Relaxed point defects in Ag3Mg2BiO6 (R-3c)

Each is one defect in a periodic cell, named by the atoms that it adds and removes. Nearby atoms may have rearranged, and its site needn't be the most stable one. Unless it was free, the lattice is the bulk crystal's, which may come from another functional.

One interstitial Bi atom (Ag18Bi7Mg12O36, charge +2, atomic moments summing to 0.8 μB), loosely relaxed in r2SCAN:
73
Lattice="-8.202 -4.7354 0 -8.202 4.7354 0 -2.734 -1.5785 -12.549" pbc="T T T"
Mg -10.932 -0.006 -12.533
Mg -5.467 -0.008 -12.499
O -9.927 -4.705 -11.466
O -7.304 -3.268 -11.488
O -10.04 -1.599 -11.46
O -4.592 -1.614 -11.453
O -15.57 -1.52 -11.491
O -12.766 0.011 -11.465
O -7.291 0.031 -11.46
O -9.998 1.568 -11.456
O -12.725 -3.173 -11.45
Bi -16.389 -0.012 -10.169
Ag -12.63 -3.031 -9.407
Ag -4.489 -1.737 -9.418
Ag -10.028 -1.568 -9.394
Ag -12.764 -0.003 -9.409
Ag -7.462 0.02 -9.42
Ag -10.012 1.58 -9.399
Ag -10.692 -4.779 -9.268
Ag -6.975 -2.548 -9.299
Ag -15.099 -2.171 -9.278
O -12.752 -3.14 -7.354
O -4.538 -1.571 -7.373
O -12.758 -0.012 -7.356
O -7.3 0.008 -7.372
O -10.011 -4.733 -7.289
O -7.313 -3.157 -7.319
O -15.489 -1.552 -7.306
O -10.016 -1.569 -7.334
O -10.031 1.595 -7.346
Mg -13.666 -1.572 -6.26
Mg -8.205 -1.57 -6.263
Mg -2.729 -1.566 -6.255
Mg -10.933 0.004 -6.297
Mg -5.463 0.012 -6.31
Bi -13.664 1.579 -6.262
Mg -8.205 -4.725 -6.234
Bi -10.929 -3.14 -6.212
Bi -8.21 1.588 -6.238
O -6.375 -1.534 -5.266
O -11.81 1.584 -5.262
O -9.077 -3.136 -5.189
O -11.862 -1.54 -5.201
O -14.59 -0.018 -5.241
O -9.13 -0.019 -5.227
O -3.676 -0.009 -5.212
O -6.347 1.57 -5.238
O -9.129 3.184 -5.201
Ag -6.416 -1.515 -3.208
Ag -14.596 -0.068 -3.192
Ag -11.781 1.59 -3.208
Ag -6.385 1.595 -3.159
Ag -9.119 -3.126 -3.105
Ag -11.864 -1.588 -3.112
Ag -9.088 -0.006 -3.149
Ag -3.633 -0.008 -3.12
Ag -9.13 3.134 -3.129
O -6.44 -1.566 -1.132
O -14.568 -0.064 -1.126
O -9.038 -0.001 -1.067
O -11.796 1.604 -1.137
O -6.416 1.632 -1.076
O -9.145 3.085 -1.056
O -9.125 -3.119 -1.015
O -11.877 -1.611 -1.017
O -3.606 -0.018 -1.024
Mg -13.666 1.575 -0.552
Bi -10.883 -0.007 -0.055
Bi -5.495 0.037 -0.054
Mg -8.191 -1.566 -0.013
Mg -10.925 3.133 -0.022
Mg -5.487 3.15 -0.017
Bi -8.225 4.689 -0.046

O in place of one Ag atom (Ag17Bi6Mg12O37, charge -1), loosely relaxed in r2SCAN:
72
Lattice="-8.202 -4.7354 0 -8.202 4.7354 0 -2.734 -1.5785 -12.549" pbc="T T T"
Mg -5.489 -3.161 -12.542
Mg -10.894 -0.034 -12.522
O -9.986 -4.717 -11.512
O -12.733 -3.172 -11.49
O -7.274 -3.175 -11.489
O -15.488 -1.574 -11.504
O -10.022 -1.594 -11.487
O -4.566 -1.603 -11.513
O -12.723 0.034 -11.505
O -7.249 0.013 -11.49
O -9.992 1.547 -11.497
Ag -10.023 -4.723 -9.432
Ag -12.761 -3.16 -9.415
Ag -7.296 -3.159 -9.407
Ag -15.476 -1.573 -9.428
Ag -10.025 -1.581 -9.411
Ag -4.569 -1.583 -9.425
Ag -12.753 0.008 -9.422
Ag -7.289 0.008 -9.408
Ag -10.032 1.552 -9.425
O -10.045 -4.735 -7.366
O -15.471 -1.56 -7.372
O -10.086 1.543 -7.368
O -12.798 -3.16 -7.346
O -7.34 -3.161 -7.333
O -10.04 -1.564 -7.342
O -4.569 -1.558 -7.342
O -12.771 -0.017 -7.347
O -7.315 0.004 -7.335
Bi -10.959 -3.16 -6.276
Bi -5.49 -3.158 -6.28
Mg -13.697 -1.584 -6.291
Mg -8.229 -1.564 -6.278
Mg -16.435 -0.026 -6.265
Mg -10.952 0 -6.285
Mg -5.501 0.011 -6.278
Bi -8.244 1.614 -6.254
Mg -10.933 3.151 -6.27
O -9.149 3.177 -5.284
O -9.114 -3.15 -5.234
O -11.882 -1.56 -5.23
O -6.414 -1.559 -5.229
O -14.609 -0.018 -5.23
O -9.151 -0.023 -5.234
O -3.683 -0.017 -5.233
O -11.849 1.58 -5.233
O -6.373 1.586 -5.237
Ag -9.112 -3.164 -3.153
Ag -14.603 -0.012 -3.152
Ag -11.813 1.608 -3.152
Ag -11.855 -1.579 -3.147
Ag -6.393 -1.561 -3.148
Ag -3.665 -0.004 -3.149
Ag -9.112 0.084 -3.149
Ag -6.493 1.662 -3.146
O -8.972 2.933 -2.503
O -9.119 -3.113 -1.068
O -11.842 -1.599 -1.057
O -6.375 -1.592 -1.06
O -14.504 0.001 -1.073
O -3.6 -0.007 -1.057
O -11.838 1.602 -1.063
O -9.122 3.049 -1.074
O -9.069 -0.003 -1.048
O -6.371 1.594 -1.044
Mg -10.914 -3.16 -0.01
Mg -13.648 -1.58 -0.006
Mg -8.186 -1.577 -0.012
Bi -16.368 0.013 -0.034
Bi -10.91 0.005 -0.021
Bi -5.445 0.005 -0.013
Mg -13.645 1.579 -0.022

O in place of one Ag atom (Ag17Bi6Mg12O37, charge -3), loosely relaxed in r2SCAN:
72
Lattice="-8.202 -4.7354 0 -8.202 4.7354 0 -2.734 -1.5785 -12.549" pbc="T T T"
Mg -8.183 1.525 -12.521
O -10.004 -4.798 -11.525
O -7.25 -3.264 -11.492
O -12.725 -3.239 -11.5
O -15.495 -1.633 -11.48
O -10.053 -1.635 -11.504
O -4.575 -1.605 -11.485
O -12.731 -0.053 -11.47
O -7.238 -0.014 -11.464
O -9.968 1.516 -11.455
Ag -10.019 -4.756 -9.455
Ag -12.755 -3.176 -9.429
Ag -7.272 -3.194 -9.423
Ag -10.048 -1.575 -9.436
Ag -4.578 -1.561 -9.422
Ag -15.476 -1.543 -9.391
Ag -12.746 -0.015 -9.395
Ag -7.275 0.005 -9.38
Ag -10.047 1.572 -9.383
O -10.017 -4.712 -7.39
O -12.786 -3.11 -7.368
O -7.314 -3.096 -7.354
O -10.037 -1.525 -7.371
O -4.584 -1.516 -7.354
O -15.475 -1.456 -7.333
O -12.756 0.017 -7.321
O -7.285 0.024 -7.311
O -10.12 1.631 -7.329
Mg -8.201 -4.656 -6.331
Bi -10.944 -3.127 -6.278
Bi -5.48 -3.116 -6.26
Mg -13.688 -1.548 -6.28
Mg -8.22 -1.521 -6.294
Mg -2.79 -1.53 -6.341
Mg -10.936 0.043 -6.28
Mg -5.487 0.055 -6.278
Bi -8.213 1.62 -6.117
O -9.083 -3.096 -5.276
O -3.687 0.013 -5.28
O -11.869 -1.518 -5.238
O -6.405 -1.518 -5.21
O -9.216 -0.129 -5.175
O -14.618 0.018 -5.216
O -11.832 1.631 -5.215
O -6.199 1.615 -5.161
O -9.3 3.477 -5.172
O -9.437 3.687 -3.735
Ag -9.049 -3.261 -3.171
Ag -11.844 -1.6 -3.153
Ag -3.425 -0.13 -3.165
Ag -6.392 -1.593 -3.135
Ag -9.139 -0.145 -3.125
Ag -14.574 -0.039 -3.137
Ag -6.208 1.539 -3.113
Ag -11.811 1.581 -3.141
O -9.107 -3.186 -1.064
O -11.848 -1.66 -1.059
O -6.385 -1.676 -1.064
O -14.518 -0.062 -1.056
O -3.585 -0.056 -1.069
O -11.842 1.544 -1.061
O -9.063 -0.058 -1.05
O -6.373 1.578 -1.045
O -9.114 3.067 -0.999
Bi -8.203 4.639 -0.054
Mg -8.181 -1.648 -0.017
Bi -10.917 -0.056 -0.009
Bi -5.439 -0.05 -0.011
Mg -13.656 1.514 -0.01
Mg -8.185 1.546 -0.021
Mg -2.711 1.52 -0.01
Mg -10.896 3.105 -0.019

O in place of one Ag atom (Ag17Bi6Mg12O37, charge -2, atomic moments summing to 0.9 μB), loosely relaxed in r2SCAN:
72
Lattice="-8.202 -4.7354 0 -8.202 4.7354 0 -2.734 -1.5785 -12.549" pbc="T T T"
Mg -8.179 1.529 -12.524
O -10 -4.793 -11.528
O -12.725 -3.229 -11.497
O -7.257 -3.237 -11.499
O -15.484 -1.629 -11.479
O -10.026 -1.633 -11.511
O -4.567 -1.603 -11.482
O -12.73 -0.052 -11.472
O -7.248 -0.035 -11.473
O -9.963 1.519 -11.462
Ag -10.018 -4.762 -9.455
Ag -12.753 -3.167 -9.427
Ag -7.276 -3.168 -9.424
Ag -15.473 -1.554 -9.39
Ag -10.028 -1.579 -9.438
Ag -4.575 -1.574 -9.42
Ag -12.752 -0.016 -9.395
Ag -7.285 -0.003 -9.381
Ag -10.038 1.572 -9.386
O -10.022 -4.716 -7.389
O -12.785 -3.116 -7.367
O -7.31 -3.099 -7.352
O -10.039 -1.531 -7.373
O -4.591 -1.525 -7.351
O -15.474 -1.459 -7.334
O -12.76 0.018 -7.321
O -7.289 0.017 -7.309
O -10.124 1.625 -7.332
Mg -8.198 -4.658 -6.336
Bi -10.945 -3.13 -6.283
Bi -5.479 -3.125 -6.263
Mg -13.688 -1.55 -6.278
Mg -8.222 -1.531 -6.289
Mg -2.792 -1.537 -6.344
Mg -10.938 0.036 -6.278
Mg -5.485 0.048 -6.28
Bi -8.213 1.613 -6.13
O -9.094 -3.109 -5.276
O -3.68 0.011 -5.279
O -11.867 -1.529 -5.237
O -6.399 -1.534 -5.213
O -9.21 -0.129 -5.175
O -14.613 0.025 -5.216
O -11.841 1.628 -5.219
O -6.207 1.61 -5.169
O -9.295 3.471 -5.163
O -9.439 3.701 -3.75
Ag -9.073 -3.26 -3.17
Ag -11.839 -1.6 -3.15
Ag -3.506 -0.114 -3.164
Ag -6.376 -1.585 -3.136
Ag -9.139 -0.127 -3.125
Ag -14.573 -0.025 -3.137
Ag -6.229 1.538 -3.12
Ag -11.82 1.576 -3.14
O -9.103 -3.187 -1.066
O -11.84 -1.649 -1.05
O -6.367 -1.647 -1.054
O -14.517 -0.059 -1.056
O -3.606 -0.051 -1.052
O -11.834 1.54 -1.055
O -9.07 -0.058 -1.046
O -6.354 1.55 -1.042
O -9.104 3.076 -1.001
Bi -8.199 4.646 -0.052
Mg -8.181 -1.646 -0.016
Bi -10.912 -0.051 0
Bi -5.436 -0.048 -0.002
Mg -13.654 1.515 -0.009
Mg -8.183 1.548 -0.02
Mg -2.704 1.523 -0.006
Mg -10.889 3.11 -0.018

O in place of one Mg atom (Ag18Bi6Mg11O37, charge -2), loosely relaxed in r2SCAN:
72
Lattice="-8.202 -4.7354 0 -8.202 4.7354 0 -2.734 -1.5785 -12.549" pbc="T T T"
Mg -10.914 -3.165 -12.535
Bi -13.648 -1.59 -12.52
Bi -8.177 -1.584 -12.49
Mg -16.379 -0.004 -12.528
Mg -10.913 -0.01 -12.536
Mg -13.659 1.558 -12.548
Mg -8.175 1.566 -12.541
O -4.584 -1.597 -11.622
O -9.994 -4.74 -11.545
O -12.73 -3.196 -11.484
O -15.497 -1.592 -11.478
O -10.034 -1.582 -11.457
O -12.721 0.01 -11.472
O -7.246 0.02 -11.456
O -9.993 1.563 -11.531
O -7.258 -3.182 -11.436
Ag -4.078 -1.453 -9.67
Ag -9.863 -4.624 -9.474
Ag -12.777 -3.178 -9.387
Ag -15.485 -1.581 -9.388
Ag -10.028 -1.59 -9.356
Ag -12.743 0.011 -9.376
Ag -9.961 1.482 -9.446
Ag -7.249 -3.155 -9.324
Ag -7.284 0.011 -9.343
O -3.667 -1.184 -7.721
O -9.726 -4.518 -7.464
O -5.052 -1.456 -7.391
O -10.013 1.303 -7.426
O -12.835 -3.169 -7.325
O -7.253 -3.14 -7.254
O -15.49 -1.569 -7.332
O -10.058 -1.623 -7.292
O -12.767 -0.027 -7.315
O -7.342 0.01 -7.267
Bi -10.958 -3.32 -6.302
Mg -13.685 -1.611 -6.262
Mg -10.956 -0.081 -6.257
Mg -16.37 0.011 -6.252
Bi -8.338 1.624 -6.262
Mg -8.241 -1.592 -6.246
Mg -5.589 0.065 -6.154
Bi -13.623 1.568 -6.164
O -9.115 -3.177 -5.188
O -11.862 -1.657 -5.227
O -14.586 -0.053 -5.193
O -9.158 -0.035 -5.164
O -6.458 1.614 -5.188
O -9.005 3.245 -5.151
O -6.448 -1.572 -5.119
O -3.839 0.061 -5.137
O -11.848 1.381 -5.11
Ag -9.123 -3.158 -3.151
Ag -11.844 -1.62 -3.162
Ag -6.396 -1.559 -3.077
Ag -14.552 -0.045 -3.142
Ag -9.125 -0.018 -3.113
Ag -3.682 0.005 -3.116
Ag -11.842 1.547 -3.09
Ag -6.405 1.58 -3.125
Ag -9.112 3.132 -3.14
O -9.099 -3.124 -1.081
O -11.842 -1.597 -1.054
O -14.505 -0.011 -1.069
O -9.116 3.095 -1.069
O -6.365 -1.592 -1.007
O -9.069 -0.008 -1.027
O -3.628 -0.016 -1.038
O -11.841 1.593 -1.015
O -6.36 1.574 -1.031
Bi -16.376 -0.015 -0.071
Mg -10.922 -3.16 -0.026

O in place of one Mg atom (Ag18Bi6Mg11O37, charge -1, atomic moments summing to 0.9 μB), loosely relaxed in r2SCAN:
72
Lattice="-8.202 -4.7354 0 -8.202 4.7354 0 -2.734 -1.5785 -12.549" pbc="T T T"
Mg -16.369 -3.172 -12.537
Mg -10.91 -3.162 -12.54
Bi -13.645 -1.589 -12.531
Bi -8.171 -1.583 -12.501
Mg -16.371 -0.002 -12.531
Mg -10.91 -0.014 -12.537
Mg -13.65 1.563 -12.534
O -4.548 -1.59 -11.566
O -9.993 -4.739 -11.533
O -12.725 -3.194 -11.477
O -15.491 -1.591 -11.476
O -10.025 -1.585 -11.453
O -12.716 0.007 -11.468
O -9.996 1.567 -11.518
O -7.253 -3.18 -11.434
O -7.242 0.015 -11.45
Ag -4.017 -1.432 -9.608
Ag -9.848 -4.585 -9.485
Ag -9.975 1.472 -9.456
Ag -12.789 -3.169 -9.393
Ag -15.49 -1.578 -9.396
Ag -10.025 -1.59 -9.363
Ag -12.75 0.001 -9.38
Ag -7.236 -3.155 -9.337
Ag -7.293 0.015 -9.346
O -3.621 -1.215 -7.654
O -9.775 -4.543 -7.477
O -5.003 -1.459 -7.397
O -10.024 1.303 -7.45
O -12.837 -3.182 -7.337
O -7.249 -3.139 -7.267
O -15.508 -1.572 -7.347
O -10.063 -1.624 -7.307
O -12.782 -0.023 -7.32
O -7.343 0.009 -7.273
Bi -10.963 -3.296 -6.286
Mg -13.701 -1.621 -6.267
Mg -8.245 -1.588 -6.256
Mg -10.963 -0.074 -6.264
Mg -16.397 0.002 -6.263
Bi -8.35 1.623 -6.262
Mg -5.6 0.078 -6.148
Bi -13.652 1.531 -6.143
O -9.115 -3.175 -5.201
O -11.877 -1.643 -5.235
O -14.618 -0.075 -5.192
O -9.168 -0.034 -5.175
O -6.472 1.616 -5.191
O -9.029 3.238 -5.161
O -6.427 -1.577 -5.146
O -3.84 0.068 -5.143
O -11.87 1.391 -5.124
Ag -9.123 -3.159 -3.154
Ag -11.847 -1.615 -3.16
Ag -6.385 -1.564 -3.087
Ag -14.56 -0.053 -3.135
Ag -9.129 -0.015 -3.117
Ag -3.674 0.011 -3.112
Ag -11.844 1.551 -3.093
Ag -6.409 1.581 -3.121
Ag -9.118 3.135 -3.142
O -9.095 -3.13 -1.078
O -11.835 -1.599 -1.051
O -14.503 -0.011 -1.06
O -9.114 3.103 -1.064
O -6.36 -1.594 -1.011
O -9.067 -0.01 -1.029
O -3.609 -0.015 -1.027
O -11.833 1.598 -1.015
O -6.358 1.578 -1.027
Bi -16.372 -0.014 -0.076
Mg -10.915 -3.162 -0.014

O in place of one Bi atom (Ag18Bi5Mg12O37, charge -1, atomic moments summing to 3.5 μB), loosely relaxed in r2SCAN:
72
Lattice="-8.202 -4.7354 0 -8.202 4.7354 0 -2.734 -1.5785 -12.549" pbc="T T T"
Mg -8.297 -4.779 -12.537
Mg -10.956 -3.24 -12.544
Bi -13.694 -1.578 -12.53
Bi -8.217 -1.576 -12.531
Mg -10.952 0.089 -12.542
Mg -8.306 1.624 -12.524
O -3.317 -1.566 -12.138
O -12.788 -3.189 -11.472
O -7.244 -3.148 -11.489
O -15.525 -1.576 -11.459
O -10.062 -1.577 -11.486
O -4.557 -1.566 -11.51
O -12.78 0.031 -11.475
O -7.239 -0.001 -11.496
O -9.935 -4.541 -11.398
O -9.949 1.392 -11.388
Ag -9.991 -4.681 -9.409
Ag -12.766 -3.163 -9.407
Ag -7.269 -3.151 -9.421
Ag -15.498 -1.567 -9.398
Ag -10.028 -1.569 -9.419
Ag -4.471 -1.575 -9.398
Ag -12.763 0.006 -9.408
Ag -7.269 0.005 -9.426
Ag -9.992 1.526 -9.398
O -10.006 -4.754 -7.333
O -12.771 -3.158 -7.324
O -7.298 -3.161 -7.331
O -15.472 -1.557 -7.316
O -10.006 -1.555 -7.329
O -4.532 -1.559 -7.313
O -12.74 -0.014 -7.323
O -7.272 -0.011 -7.336
O -10.039 1.579 -7.32
Bi -10.923 -3.155 -6.274
Mg -13.661 -1.576 -6.266
Mg -8.191 -1.576 -6.277
Mg -16.395 0 -6.267
Mg -10.925 0.003 -6.264
Mg -5.459 0.003 -6.268
Bi -13.662 1.579 -6.264
Bi -8.193 1.58 -6.264
Mg -10.923 3.159 -6.267
O -9.075 -3.154 -5.225
O -11.846 -1.561 -5.215
O -6.382 -1.559 -5.214
O -14.587 -0.014 -5.201
O -9.11 -0.017 -5.209
O -3.645 -0.014 -5.218
O -11.816 1.583 -5.209
O -6.346 1.582 -5.215
O -9.113 3.182 -5.212
Ag -9.13 -3.127 -3.147
Ag -11.87 -1.564 -3.126
Ag -6.385 -1.573 -3.126
Ag -14.567 0.009 -3.114
Ag -9.115 -0.003 -3.109
Ag -3.64 0.001 -3.132
Ag -11.856 1.573 -3.119
Ag -6.38 1.581 -3.128
Ag -9.138 3.124 -3.137
O -9.252 -2.941 -1.161
O -9.251 2.948 -1.153
O -11.913 -1.566 -1.057
O -6.397 -1.583 -1.058
O -14.409 -0.004 -1.122
O -3.633 0.003 -1.06
O -6.391 1.588 -1.061
O -9.116 0.004 -1.03
O -11.903 1.58 -1.049
Mg -10.939 -3.13 -0.097
Mg -10.935 3.14 -0.091

O in place of one Bi atom (Ag18Bi5Mg12O37, charge -3), loosely relaxed in r2SCAN:
72
Lattice="-8.202 -4.7354 0 -8.202 4.7354 0 -2.734 -1.5785 -12.549" pbc="T T T"
Mg -5.321 -3.064 -12.53
Mg -10.921 0.163 -12.529
Mg -8.266 -4.682 -12.412
Mg -10.852 -3.19 -12.398
Mg -5.39 -0.074 -12.412
Mg -8.318 1.615 -12.421
O -12.748 -3.179 -11.511
O -7.202 -3.12 -11.543
O -15.52 -1.58 -11.521
O -10.036 -1.487 -11.543
O -12.764 -0.033 -11.494
O -7.256 0.056 -11.49
O -4.727 -1.575 -11.397
O -9.941 1.428 -11.39
O -9.797 -4.362 -11.273
Ag -7.299 -3.145 -9.456
Ag -10.023 -1.526 -9.453
Ag -9.972 -4.642 -9.351
Ag -12.75 -3.213 -9.435
Ag -15.538 -1.575 -9.443
Ag -4.585 -1.596 -9.433
Ag -12.761 -0.011 -9.431
Ag -7.286 -0.008 -9.419
Ag -10.022 1.549 -9.425
O -10.027 -4.782 -7.283
O -12.793 -3.17 -7.326
O -7.325 -3.171 -7.33
O -15.484 -1.568 -7.335
O -10.028 -1.569 -7.328
O -4.544 -1.567 -7.323
O -12.75 -0.038 -7.328
O -7.287 -0.034 -7.319
O -10.069 1.569 -7.318
Bi -10.946 -3.168 -6.274
Mg -13.679 -1.589 -6.283
Mg -8.214 -1.588 -6.278
Mg -16.409 -0.01 -6.273
Mg -10.944 -0.009 -6.273
Mg -5.477 -0.012 -6.277
Bi -13.675 1.571 -6.291
Bi -8.218 1.572 -6.285
Mg -10.946 3.145 -6.269
O -9.1 -3.155 -5.213
O -11.868 -1.572 -5.206
O -6.401 -1.572 -5.218
O -14.591 -0.032 -5.225
O -9.133 -0.033 -5.221
O -3.675 -0.028 -5.214
O -11.836 1.57 -5.216
O -6.366 1.574 -5.229
O -9.118 3.178 -5.226
Ag -9.178 3.021 -3.152
Ag -9.043 -3.227 -3.116
Ag -11.87 -1.605 -3.111
Ag -6.371 -1.552 -3.128
Ag -9.105 -0.067 -3.129
Ag -14.674 0.021 -3.125
Ag -3.623 0 -3.131
Ag -11.889 1.56 -3.123
Ag -6.387 1.616 -3.141
O -9.363 2.706 -1.231
O -6.351 -1.527 -1.076
O -9.097 -0.214 -1.08
O -3.586 0.062 -1.085
O -12.024 1.501 -1.074
O -6.348 1.656 -1.09
O -8.732 -3.252 -1.046
O -11.886 -1.63 -1.047
O -14.848 0.241 -1.047
O -8.054 -4.481 -0.613
Bi -10.936 -0.001 -0.052
Bi -5.438 0.047 0

O in place of one Bi atom (Ag18Bi5Mg12O37, charge -2, atomic moments summing to 0.9 μB), loosely relaxed in r2SCAN:
72
Lattice="-8.202 -4.7354 0 -8.202 4.7354 0 -2.734 -1.5785 -12.549" pbc="T T T"
Mg -5.363 -3.091 -12.529
Bi -8.175 -1.529 -12.547
Mg -10.924 0.139 -12.518
Mg -8.25 -4.684 -12.438
Mg -10.859 -3.176 -12.429
Mg -5.396 -0.08 -12.434
Mg -8.312 1.602 -12.424
O -12.738 -3.196 -11.522
O -7.23 -3.124 -11.523
O -15.529 -1.581 -11.525
O -10.029 -1.508 -11.524
O -12.767 -0.035 -11.499
O -7.253 0.049 -11.489
O -4.75 -1.599 -11.402
O -9.952 1.433 -11.391
O -9.809 -4.386 -11.299
Ag -9.985 -4.681 -9.366
Ag -12.746 -3.209 -9.437
Ag -7.287 -3.141 -9.441
Ag -15.531 -1.581 -9.441
Ag -4.574 -1.606 -9.43
Ag -10.02 -1.533 -9.44
Ag -12.756 -0.011 -9.429
Ag -7.286 -0.008 -9.419
Ag -10.02 1.553 -9.422
O -10.027 -4.778 -7.297
O -12.791 -3.17 -7.332
O -7.322 -3.171 -7.327
O -15.488 -1.569 -7.337
O -10.027 -1.571 -7.327
O -4.545 -1.57 -7.327
O -12.753 -0.031 -7.329
O -7.288 -0.032 -7.323
O -10.063 1.569 -7.32
Bi -10.946 -3.168 -6.276
Mg -13.679 -1.589 -6.284
Mg -8.213 -1.589 -6.276
Mg -16.411 -0.01 -6.275
Mg -10.943 -0.009 -6.272
Mg -5.476 -0.012 -6.279
Bi -13.675 1.572 -6.283
Bi -8.217 1.571 -6.285
Mg -10.945 3.145 -6.271
O -9.103 -3.158 -5.213
O -11.868 -1.574 -5.207
O -6.399 -1.572 -5.217
O -14.593 -0.032 -5.222
O -9.131 -0.029 -5.217
O -3.672 -0.027 -5.216
O -11.836 1.57 -5.212
O -6.368 1.574 -5.228
O -9.123 3.171 -5.22
Ag -9.176 3.04 -3.153
Ag -9.041 -3.231 -3.123
Ag -11.866 -1.605 -3.117
Ag -6.371 -1.552 -3.132
Ag -9.106 -0.06 -3.131
Ag -14.677 0.025 -3.129
Ag -3.633 0.005 -3.137
Ag -11.894 1.56 -3.125
Ag -6.384 1.609 -3.143
O -9.308 2.824 -1.195
O -11.885 -1.629 -1.051
O -6.355 -1.53 -1.075
O -9.092 -0.142 -1.074
O -3.593 0.048 -1.086
O -11.973 1.531 -1.069
O -6.361 1.652 -1.087
O -8.746 -3.267 -1.043
O -14.852 0.239 -1.044
O -8.04 -4.468 -0.569
Bi -10.94 -0.016 -0.04

Ag in place of one O atom (Ag19Bi6Mg12O35, charge +1), loosely relaxed in r2SCAN:
72
Lattice="-8.202 -4.7354 0 -8.202 4.7354 0 -2.734 -1.5785 -12.549" pbc="T T T"
Bi -8.19 -1.589 -12.543
Mg -8.195 1.563 -12.543
Mg -10.928 -0.012 -12.449
O -9.991 -4.73 -11.528
O -12.746 -3.194 -11.515
O -7.27 -3.204 -11.535
O -15.514 -1.587 -11.515
O -10.039 -1.604 -11.497
O -4.579 -1.58 -11.529
O -12.757 -0.015 -11.476
O -7.27 -0.006 -11.472
O -9.988 1.564 -11.464
Ag -9.994 -4.767 -9.453
Ag -7.257 -3.098 -9.48
Ag -4.642 -1.551 -9.475
Ag -12.762 -3.17 -9.445
Ag -15.495 -1.601 -9.42
Ag -10.022 -1.584 -9.43
Ag -12.777 0.001 -9.398
Ag -7.341 0.081 -9.355
Ag -9.997 1.575 -9.378
O -12.78 -3.166 -7.366
O -7.279 -2.995 -7.414
O -10.016 -1.557 -7.359
O -4.7 -1.506 -7.405
O -9.996 -4.782 -7.346
O -15.497 -1.542 -7.336
O -12.767 0.016 -7.315
O -10.062 1.605 -7.304
O -7.375 0.142 -7.247
Mg -8.093 -4.597 -6.663
Mg -2.911 -1.592 -6.626
Bi -10.958 -3.12 -6.32
Bi -5.485 -3.128 -6.261
Mg -13.694 -1.575 -6.301
Mg -8.204 -1.495 -6.313
Mg -10.93 0.023 -6.286
Mg -5.543 0.042 -6.313
Bi -8.249 1.665 -6.035
O -9.093 -3.242 -5.263
O -3.563 -0.067 -5.258
O -14.68 0.004 -5.273
O -11.812 1.664 -5.262
O -11.868 -1.551 -5.233
O -6.4 -1.547 -5.207
O -9.187 -0.142 -5.168
O -6.215 1.58 -5.173
Ag -1.34 -0.725 -4.444
Ag -11.862 -1.568 -3.155
Ag -14.677 -0.048 -3.182
Ag -11.773 1.626 -3.177
Ag -9.049 -3.108 -3.142
Ag -6.369 -1.587 -3.138
Ag -9.199 -0.31 -3.126
Ag -3.696 -0.041 -3.148
Ag -6.078 1.507 -3.128
Ag -8.632 2.259 -2.851
O -9.107 -3.151 -1.079
O -11.86 -1.609 -1.08
O -6.382 -1.597 -1.076
O -14.569 -0.033 -1.102
O -9.082 -0.015 -1.066
O -3.629 -0.004 -1.082
O -11.83 1.577 -1.101
O -6.381 1.58 -1.063
O -9.125 3.111 -0.991
Mg -13.661 1.559 -0.052
Mg -8.191 -1.595 -0.007
Bi -10.936 -0.015 -0.009
Mg -2.73 1.566 -0.02
Mg -10.929 3.14 -0.015
Bi -8.191 4.717 -0.006

Ag in place of one Mg atom (Ag19Bi6Mg11O36, charge -1), loosely relaxed in r2SCAN:
72
Lattice="-8.202 -4.7354 0 -8.202 4.7354 0 -2.734 -1.5785 -12.549" pbc="T T T"
Mg -5.47 -3.155 -12.533
Bi -13.673 -1.578 -12.546
Bi -8.201 -1.574 -12.536
O -10.007 -4.716 -11.527
O -12.744 -3.181 -11.497
O -7.284 -3.173 -11.471
O -15.526 -1.581 -11.502
O -10.05 -1.577 -11.486
O -4.57 -1.574 -11.516
O -12.737 0.017 -11.491
O -7.274 0.029 -11.488
O -10.004 1.558 -11.521
Ag -10 -4.676 -9.462
Ag -4.598 -1.587 -9.453
Ag -9.977 1.509 -9.454
Ag -12.758 -3.166 -9.417
Ag -7.296 -3.159 -9.385
Ag -15.496 -1.571 -9.423
Ag -10.029 -1.565 -9.392
Ag -12.747 0.004 -9.414
Ag -7.277 -0.002 -9.398
O -9.876 -4.553 -7.434
O -12.784 -3.162 -7.356
O -15.473 -1.561 -7.36
O -4.796 -1.548 -7.425
O -12.753 -0.014 -7.354
O -9.958 1.401 -7.414
O -7.33 -3.16 -7.315
O -10.014 -1.536 -7.319
O -7.272 -0.027 -7.322
Mg -8.189 -4.727 -6.279
Bi -5.487 -3.164 -6.273
Bi -10.934 -3.139 -6.281
Mg -13.666 -1.58 -6.289
Mg -8.204 -1.574 -6.268
Ag -2.743 -1.581 -6.305
Mg -10.938 -0.013 -6.268
Mg -5.481 0.005 -6.273
Bi -8.192 1.576 -6.272
O -9.085 -3.145 -5.202
O -6.395 -1.563 -5.191
O -11.864 -1.548 -5.23
O -14.604 -0.035 -5.237
O -9.122 -0.018 -5.192
O -6.34 1.576 -5.236
O -3.751 0.138 -5.142
O -11.937 1.373 -5.126
O -8.897 3.199 -5.136
Ag -11.859 -1.573 -3.156
Ag -14.579 -0.007 -3.166
Ag -6.375 1.581 -3.162
Ag -9.112 -3.149 -3.143
Ag -6.381 -1.573 -3.128
Ag -9.112 -0.002 -3.132
Ag -3.679 0.082 -3.1
Ag -11.893 1.552 -3.095
Ag -9.072 3.134 -3.109
O -9.126 -3.134 -1.067
O -11.859 -1.595 -1.065
O -14.55 0.002 -1.08
O -9.087 0 -1.051
O -6.387 1.592 -1.067
O -6.389 -1.589 -1.049
O -3.619 -0.002 -1.031
O -11.857 1.616 -1.03
O -9.143 3.125 -1.045
Mg -10.936 -3.155 -0.004
Mg -5.466 -3.153 -0.004
Mg -13.667 -1.579 -0.018
Mg -8.2 -1.577 -0.006
Bi -16.398 -0.003 -0.022
Mg -8.199 1.576 -0.005
